Relaxed structures from a DFT study of gaseous GaMe(NMe2)2; name: bis(dimethylamido)(methyl)gallium

They can include metastable forms and fragments. An ion may have rearranged or come apart. Learned potentials proposed many of the starting structures.

The neutral form of GaMe(NMe2)2 (5 C, 1 Ga, 15 H and 2 N atoms, singlet), relaxed in ωB97X-D3(BJ):
23
pbc="F F F"
Ga -0.318 -0.449 0.336
C -1.216 -1.822 1.407
H -1.523 -1.419 2.385
H -2.107 -2.224 0.903
H -0.531 -2.663 1.597
C -2.101 -0.531 -1.907
N -0.82 -0.101 -1.389
C -0.028 0.605 -2.372
H -2.73 0.326 -2.223
H -1.985 -1.191 -2.791
H -2.665 -1.091 -1.146
H -0.477 1.579 -2.658
H 0.987 0.798 -1.998
H 0.073 0.011 -3.302
C 1.634 1.724 0.575
N 1.071 0.489 1.073
C 1.709 0.03 2.289
H 2.682 1.603 0.231
H 1.641 2.504 1.363
H 1.045 2.117 -0.265
H 1.231 -0.89 2.66
H 1.646 0.788 3.096
H 2.784 -0.192 2.136

The cation of GaMe(NMe2)2 (5 C, 1 Ga, 15 H and 2 N atoms, charge +1, doublet), relaxed in ωB97X-D3(BJ):
23
pbc="F F F"
Ga -0.601 -0.522 0.345
C -1.493 -1.496 1.751
H -1.769 -0.818 2.572
H -2.404 -1.975 1.366
H -0.833 -2.278 2.155
C -1.959 -0.623 -2.116
N -0.777 -0.16 -1.391
C 0.196 0.506 -2.243
H -2.49 0.226 -2.579
H -1.68 -1.332 -2.915
H -2.661 -1.132 -1.438
H -0.229 1.421 -2.692
H 1.099 0.783 -1.681
H 0.512 -0.157 -3.068
C 1.174 1.873 0.898
N 1.035 0.443 1.009
C 2.087 -0.248 1.709
H 2.198 2.139 0.581
H 1.017 2.321 1.898
H 0.437 2.286 0.198
H 1.796 -1.281 1.942
H 2.359 0.289 2.634
H 2.987 -0.266 1.065

The anion of GaMe(NMe2)2 (5 C, 1 Ga, 15 H and 2 N atoms, charge -1, doublet), relaxed in ωB97X-D3(BJ):
23
pbc="F F F"
Ga 0.087 -0.855 0.14
C -1.282 -1.849 1.248
H -2.078 -1.153 1.576
H -1.748 -2.68 0.692
H -0.808 -2.27 2.151
C -2.05 -0.37 -1.75
N -0.775 0.12 -1.294
C 0.029 0.559 -2.406
H -2.623 0.418 -2.289
H -1.973 -1.234 -2.457
H -2.668 -0.701 -0.899
H -0.442 1.414 -2.943
H 1.023 0.889 -2.064
H 0.201 -0.238 -3.171
C 1.366 1.719 0.704
N 0.952 0.461 1.263
C 1.887 -0.017 2.245
H 2.349 1.675 0.17
H 1.482 2.496 1.494
H 0.611 2.081 -0.011
H 1.559 -0.989 2.651
H 1.978 0.688 3.103
H 2.921 -0.165 1.847
